Relaxed structures from a DFT study of O on Si's site in Si (Fd-3m)

They can include metastable forms, forms that only their symmetry keeps from distorting, and reference structures, such as a clean host or a free molecule. Many lattices were held, and may come from another functional. Learned potentials proposed many of the starting structures, and made any amorphous part.

A supercell with the defect (1 O and 215 Si atoms), relaxed in r2SCAN:
216
Lattice="16.3327 0 0 0 0 16.3327 0 -16.3327 0" pbc="T T T"
Si 0.682 -15.651 0.689
Si 6.134 -15.653 0.673
Si 11.549 -15.647 0.697
Si 3.408 -12.925 0.682
Si 8.84 -12.928 0.675
Si 14.284 -12.911 0.697
Si 0.68 -10.198 0.673
Si 6.124 -10.209 0.682
Si 11.568 -10.201 0.674
Si 3.405 -7.492 0.675
Si 8.847 -7.485 0.68
Si 14.291 -7.494 0.673
Si 0.686 -4.783 0.697
Si 6.132 -4.765 0.674
Si 11.562 -4.771 0.685
Si 3.422 -2.049 0.697
Si 8.838 -2.042 0.674
Si 14.287 -2.046 0.691
Si 4.777 -14.288 2.033
Si 15.652 -14.281 2.039
Si 2.045 -11.555 2.032
Si 7.485 -11.57 2.044
Si 4.763 -8.848 2.044
Si 10.208 -8.846 2.042
Si 15.651 -8.846 2.043
Si 7.486 -6.125 2.042
Si 12.928 -6.138 2.035
Si 10.195 -3.405 2.035
Si 15.654 -3.41 2.042
Si 2.052 -0.681 2.039
Si 7.486 -0.682 2.043
Si 12.923 -0.679 2.041
Si 10.19 -14.286 2.051
Si 12.924 -11.551 2.051
Si 2.047 -6.143 2.051
Si 4.782 -3.409 2.051
Si 8.834 -15.651 3.414
Si 3.417 -15.649 3.389
Si 14.289 -15.648 3.391
Si 0.684 -12.915 3.389
Si 6.127 -12.931 3.409
Si 11.558 -12.921 3.401
Si 3.402 -10.206 3.409
Si 8.847 -10.209 3.405
Si 14.289 -10.198 3.413
Si 0.682 -7.498 3.414
Si 6.124 -7.487 3.405
Si 11.568 -7.49 3.409
Si 3.412 -4.775 3.401
Si 8.843 -4.765 3.409
Si 14.289 -4.779 3.391
Si 0.685 -2.043 3.391
Si 6.136 -2.045 3.414
Si 11.554 -2.043 3.391
Si 2.06 -14.273 4.73
Si 12.928 -14.285 4.748
Si 2.048 -3.406 4.748
Si 12.914 -3.418 4.729
Si 15.655 -0.677 4.742
Si 7.477 -14.294 4.782
Si 4.764 -11.569 4.769
Si 10.204 -11.568 4.775
Si 15.656 -11.565 4.76
Si 2.039 -8.856 4.782
Si 7.485 -8.848 4.767
Si 12.93 -8.842 4.782
Si 4.765 -6.129 4.775
Si 10.207 -6.126 4.768
Si 15.649 -6.128 4.763
Si 7.492 -3.403 4.782
Si 4.768 -0.677 4.76
Si 10.204 -0.684 4.763
Si 6.111 -15.655 6.144
Si 0.701 -15.632 6.069
Si 11.572 -15.646 6.107
Si 3.401 -12.932 6.128
Si 8.847 -12.933 6.139
Si 14.288 -12.931 6.107
Si 0.678 -10.221 6.144
Si 6.125 -10.208 6.131
Si 11.569 -10.212 6.139
Si 3.399 -7.486 6.139
Si 8.845 -7.488 6.13
Si 14.291 -7.476 6.143
Si 0.687 -4.761 6.107
Si 6.12 -4.764 6.139
Si 11.57 -4.762 6.124
Si 14.274 -2.059 6.065
Si 3.402 -2.045 6.107
Si 8.857 -2.042 6.143
Si 15.666 -14.304 7.442
Si 15.64 -3.386 7.439
Si 2.029 -0.668 7.441
Si 12.947 -0.693 7.439
Si 4.738 -14.3 7.505
Si 10.222 -14.301 7.489
Si 2.033 -11.595 7.505
Si 7.48 -11.573 7.497
Si 12.94 -11.584 7.49
Si 4.759 -8.853 7.497
Si 10.21 -8.843 7.496
Si 15.651 -8.848 7.496
Si 2.031 -6.111 7.489
Si 7.49 -6.123 7.496
Si 12.937 -6.099 7.502
Si 4.749 -3.393 7.49
Si 10.234 -3.396 7.502
Si 7.485 -0.682 7.496
Si 14.443 -15.804 8.746
Si 0.529 -1.891 8.746
Si 14.308 -4.719 8.849
Si 11.614 -2.024 8.849
Si 3.357 -15.67 8.855
Si 8.854 -15.656 8.852
Si 0.663 -12.975 8.855
Si 11.635 -12.998 8.852
Si 6.11 -12.939 8.855
Si 3.394 -10.223 8.855
Si 8.859 -10.223 8.851
Si 14.294 -10.217 8.854
Si 0.677 -7.479 8.852
Si 6.11 -7.474 8.851
Si 11.577 -7.473 8.851
Si 8.859 -4.756 8.851
Si 3.335 -4.698 8.852
Si 6.116 -2.039 8.854
Si 1.866 -14.466 10.242
Si 13.059 -14.42 10.175
Si 7.486 -14.294 10.208
Si 4.711 -11.621 10.222
Si 10.244 -11.604 10.202
Si 15.653 -11.588 10.209
Si 2.038 -8.847 10.209
Si 7.486 -8.847 10.212
Si 12.934 -8.845 10.207
Si 4.729 -6.088 10.202
Si 10.262 -6.071 10.216
Si 15.652 -6.104 10.205
Si 7.488 -3.399 10.207
Si 1.913 -3.275 10.175
Si 13.104 -3.228 10.233
Si 4.745 -0.68 10.209
Si 10.229 -0.681 10.205
O 15.647 -0.68 11.264
Si 6.116 -15.655 11.565
Si 11.602 -15.66 11.562
Si 3.304 -13.029 11.558
Si 14.298 -12.963 11.564
Si 8.853 -12.934 11.565
Si 0.678 -10.216 11.565
Si 6.103 -10.23 11.564
Si 11.573 -10.213 11.565
Si 3.399 -7.479 11.565
Si 8.87 -7.463 11.56
Si 14.295 -7.477 11.562
Si 6.12 -4.76 11.565
Si 0.673 -4.731 11.563
Si 11.667 -4.666 11.555
Si 3.369 -2.035 11.564
Si 8.856 -2.038 11.562
Si 0.468 -15.864 11.717
Si 14.497 -1.835 11.713
Si 4.747 -14.299 12.924
Si 10.226 -14.292 12.915
Si 2.033 -11.586 12.924
Si 7.487 -11.569 12.923
Si 12.932 -11.585 12.915
Si 4.763 -8.846 12.923
Si 10.21 -8.845 12.922
Si 15.653 -8.845 12.92
Si 2.04 -6.107 12.915
Si 7.488 -6.123 12.922
Si 12.94 -6.107 12.922
Si 4.748 -3.401 12.915
Si 10.225 -3.393 12.922
Si 7.488 -0.679 12.92
Si 15.623 -14.286 12.989
Si 15.679 -3.409 12.987
Si 2.046 -0.71 12.988
Si 12.922 -0.655 12.987
Si 8.855 -15.652 14.276
Si 3.405 -15.649 14.308
Si 0.683 -12.927 14.309
Si 6.118 -12.931 14.278
Si 11.567 -12.928 14.291
Si 3.402 -10.215 14.277
Si 8.844 -10.204 14.286
Si 14.292 -10.214 14.275
Si 0.681 -7.477 14.276
Si 6.129 -7.489 14.286
Si 11.572 -7.478 14.276
Si 3.405 -4.766 14.291
Si 8.855 -4.761 14.276
Si 14.287 -4.768 14.309
Si 6.118 -2.041 14.275
Si 11.564 -2.046 14.309
Si 14.262 -15.627 14.358
Si 0.706 -2.07 14.358
Si 7.489 -14.291 15.636
Si 4.766 -11.567 15.645
Si 10.205 -11.564 15.648
Si 2.042 -8.844 15.636
Si 12.931 -8.848 15.635
Si 4.769 -6.128 15.648
Si 10.207 -6.125 15.645
Si 7.485 -3.401 15.635
Si 2.043 -14.289 15.664
Si 12.906 -14.268 15.694
Si 15.646 -11.562 15.656
Si 7.486 -8.847 15.652
Si 15.657 -6.129 15.655
Si 2.065 -3.427 15.694
Si 12.926 -3.407 15.665
Si 4.77 -0.686 15.655
Si 10.203 -0.675 15.656
Si 15.651 -0.682 15.672

A supercell with the defect (1 O and 63 Si atoms), relaxed in r2SCAN:
64
Lattice="10.8884 0 0 0 0 10.8885 0 -10.8885 0" pbc="T T T"
O 4.757 -0.681 0.318
Si 0.69 -10.213 0.678
Si 3.403 -7.502 0.675
Si 8.787 -7.547 0.665
Si 6.122 -4.756 0.678
Si 0.749 -4.697 0.655
Si 8.832 -2.043 0.675
Si 5.906 -10.427 0.806
Si 3.61 -1.835 0.797
Si 10.207 -8.844 2.024
Si 2.042 -6.121 2.02
Si 7.49 -6.127 2.024
Si 10.213 -3.405 2.019
Si 4.73 -8.848 2.08
Si 4.794 -3.406 2.078
Si 2.039 -0.653 2.079
Si 7.485 -0.716 2.079
Si 8.851 -10.202 3.391
Si 0.671 -7.474 3.39
Si 6.132 -7.483 3.392
Si 3.397 -4.772 3.392
Si 8.86 -4.775 3.39
Si 0.672 -2.051 3.393
Si 3.37 -10.182 3.461
Si 6.152 -2.075 3.461
Si 7.497 -8.837 4.748
Si 2.03 -3.416 4.745
Si 2.014 -8.814 4.796
Si 4.766 -6.122 4.751
Si 10.209 -6.126 4.77
Si 7.52 -3.432 4.795
Si 4.764 -0.681 4.769
Si 10.212 -0.68 4.751
Si 0.653 -10.197 6.129
Si 6.137 -10.197 6.1
Si 3.395 -7.456 6.132
Si 8.846 -7.489 6.132
Si 0.68 -4.767 6.136
Si 6.138 -4.792 6.129
Si 3.386 -2.059 6.097
Si 8.879 -2.052 6.131
Si 10.185 -8.855 7.514
Si 4.772 -8.839 7.457
Si 2.047 -6.105 7.515
Si 7.479 -6.149 7.514
Si 4.761 -3.405 7.453
Si 10.231 -3.4 7.514
Si 2.041 -0.684 7.454
Si 7.495 -0.675 7.456
Si 3.453 -10.258 8.75
Si 0.699 -7.511 8.85
Si 8.826 -4.748 8.849
Si 6.076 -1.993 8.75
Si 8.81 -10.223 8.87
Si 6.113 -7.523 8.87
Si 3.421 -4.733 8.863
Si 0.713 -2.025 8.863
Si 2.109 -8.921 10.191
Si 4.766 -6.127 10.211
Si 10.215 -6.12 10.22
Si 7.415 -3.338 10.19
Si 2.207 -3.239 10.227
Si 10.207 -0.681 10.211
Si 7.334 -9 10.258

A supercell with the defect (1 O and 63 Si atoms), relaxed in HSE06:
64
Lattice="10.8884 0 0 0 0 10.8885 0 -10.8885 0" pbc="T T T"
O 4.761 -0.686 0.317
Si 0.693 -10.213 0.677
Si 3.404 -7.507 0.674
Si 8.787 -7.547 0.665
Si 6.122 -4.753 0.677
Si 0.748 -4.699 0.655
Si 8.829 -2.043 0.674
Si 5.904 -10.43 0.809
Si 3.612 -1.834 0.8
Si 10.211 -8.843 2.023
Si 2.042 -6.124 2.017
Si 7.491 -6.124 2.022
Si 10.211 -3.405 2.017
Si 4.729 -8.85 2.082
Si 4.795 -3.406 2.081
Si 2.039 -0.652 2.081
Si 7.486 -0.716 2.081
Si 8.853 -10.201 3.391
Si 0.672 -7.475 3.392
Si 6.132 -7.482 3.391
Si 3.396 -4.775 3.391
Si 8.859 -4.774 3.392
Si 0.67 -2.051 3.391
Si 3.368 -10.182 3.464
Si 6.153 -2.076 3.464
Si 7.5 -8.834 4.745
Si 2.027 -3.419 4.742
Si 2.013 -8.813 4.798
Si 4.765 -6.122 4.752
Si 10.208 -6.126 4.769
Si 7.521 -3.432 4.798
Si 4.765 -0.681 4.768
Si 10.212 -0.68 4.752
Si 0.654 -10.197 6.132
Si 6.139 -10.195 6.097
Si 3.394 -7.456 6.134
Si 8.846 -7.488 6.134
Si 0.678 -4.767 6.137
Si 6.137 -4.791 6.132
Si 3.383 -2.062 6.092
Si 8.878 -2.051 6.135
Si 10.187 -8.854 7.515
Si 4.777 -8.838 7.453
Si 2.046 -6.104 7.515
Si 7.48 -6.148 7.514
Si 4.754 -3.404 7.451
Si 10.231 -3.399 7.515
Si 2.041 -0.69 7.451
Si 7.496 -0.669 7.453
Si 3.477 -10.282 8.745
Si 6.053 -1.969 8.745
Si 8.811 -10.222 8.872
Si 0.704 -7.515 8.852
Si 6.112 -7.523 8.871
Si 3.42 -4.733 8.865
Si 8.82 -4.743 8.851
Si 0.713 -2.026 8.865
Si 2.12 -8.931 10.186
Si 4.765 -6.127 10.211
Si 10.214 -6.121 10.219
Si 7.404 -3.326 10.185
Si 2.208 -3.239 10.23
Si 10.208 -0.681 10.211
Si 7.334 -9 10.259

A supercell with the defect (1 O and 63 Si atoms), relaxed in PBEsol:
64
Lattice="10.8884 0 0 0 0 10.8885 0 -10.8885 0" pbc="T T T"
O 4.765 -0.679 0.271
Si 0.755 -4.691 0.649
Si 0.693 -10.211 0.677
Si 3.402 -7.509 0.668
Si 8.789 -7.546 0.664
Si 6.123 -4.753 0.677
Si 8.826 -2.046 0.668
Si 5.911 -10.423 0.808
Si 3.611 -1.834 0.787
Si 10.211 -8.841 2.023
Si 2.042 -6.124 2.011
Si 7.492 -6.124 2.022
Si 10.21 -3.407 2.012
Si 4.729 -8.847 2.081
Si 4.793 -3.405 2.077
Si 2.04 -0.654 2.077
Si 7.487 -0.717 2.08
Si 8.853 -10.2 3.39
Si 0.674 -7.472 3.389
Si 6.134 -7.48 3.391
Si 3.394 -4.777 3.389
Si 8.861 -4.774 3.39
Si 0.667 -2.053 3.388
Si 3.37 -10.183 3.463
Si 6.151 -2.075 3.463
Si 7.498 -8.836 4.747
Si 2.023 -3.422 4.74
Si 2.013 -8.812 4.799
Si 4.766 -6.122 4.754
Si 10.209 -6.126 4.771
Si 7.522 -3.432 4.798
Si 4.765 -0.681 4.771
Si 10.212 -0.68 4.754
Si 0.654 -10.195 6.133
Si 6.139 -10.195 6.102
Si 3.395 -7.458 6.139
Si 8.846 -7.489 6.132
Si 0.678 -4.769 6.139
Si 6.139 -4.79 6.133
Si 3.38 -2.065 6.09
Si 8.877 -2.051 6.138
Si 10.184 -8.855 7.516
Si 4.77 -8.846 7.465
Si 7.478 -6.15 7.516
Si 2.046 -6.105 7.519
Si 4.759 -3.4 7.453
Si 10.23 -3.4 7.518
Si 2.045 -0.685 7.453
Si 7.49 -0.675 7.465
Si 3.492 -10.306 8.772
Si 6.03 -1.954 8.77
Si 8.809 -10.22 8.874
Si 0.703 -7.517 8.852
Si 6.115 -7.526 8.874
Si 3.422 -4.733 8.863
Si 8.818 -4.743 8.851
Si 0.713 -2.023 8.863
Si 2.122 -8.938 10.181
Si 4.767 -6.127 10.211
Si 10.217 -6.116 10.22
Si 7.396 -3.324 10.181
Si 2.214 -3.232 10.224
Si 10.208 -0.68 10.212
Si 7.335 -8.999 10.269

A supercell with the defect (1 O and 63 Si atoms), relaxed in RPBE:
64
Lattice="10.8884 0 0 0 0 10.8885 0 -10.8885 0" pbc="T T T"
O 4.764 -0.681 0.264
Si 0.695 -10.211 0.675
Si 3.403 -7.509 0.668
Si 8.789 -7.546 0.665
Si 6.123 -4.751 0.675
Si 0.75 -4.696 0.65
Si 8.825 -2.043 0.667
Si 5.915 -10.419 0.81
Si 3.606 -1.84 0.792
Si 10.213 -8.842 2.022
Si 2.042 -6.125 2.012
Si 7.492 -6.122 2.022
Si 10.208 -3.405 2.012
Si 4.73 -8.845 2.083
Si 4.794 -3.407 2.079
Si 2.038 -0.653 2.079
Si 7.489 -0.716 2.083
Si 8.856 -10.2 3.391
Si 0.674 -7.473 3.39
Si 6.135 -7.478 3.392
Si 3.395 -4.778 3.39
Si 8.861 -4.773 3.39
Si 0.667 -2.052 3.389
Si 3.37 -10.182 3.463
Si 6.152 -2.075 3.463
Si 7.5 -8.835 4.746
Si 2.023 -3.422 4.741
Si 2.013 -8.813 4.799
Si 4.765 -6.123 4.756
Si 10.209 -6.126 4.77
Si 7.521 -3.432 4.799
Si 4.765 -0.681 4.771
Si 10.211 -0.681 4.756
Si 0.655 -10.197 6.134
Si 6.14 -10.194 6.099
Si 3.394 -7.459 6.139
Si 8.847 -7.488 6.133
Si 0.678 -4.768 6.138
Si 6.138 -4.79 6.134
Si 3.38 -2.064 6.09
Si 8.875 -2.051 6.139
Si 10.185 -8.855 7.517
Si 4.772 -8.846 7.463
Si 2.045 -6.106 7.519
Si 7.479 -6.149 7.516
Si 4.757 -3.4 7.454
Si 10.229 -3.4 7.518
Si 2.046 -0.686 7.454
Si 7.489 -0.673 7.463
Si 3.499 -10.309 8.767
Si 6.028 -1.95 8.765
Si 8.809 -10.22 8.873
Si 0.705 -7.518 8.854
Si 6.115 -7.525 8.873
Si 3.421 -4.733 8.864
Si 8.818 -4.742 8.853
Si 0.713 -2.024 8.863
Si 2.127 -8.94 10.178
Si 4.766 -6.126 10.211
Si 10.215 -6.12 10.219
Si 7.395 -3.321 10.177
Si 2.207 -3.238 10.227
Si 10.208 -0.68 10.211
Si 7.336 -8.998 10.267
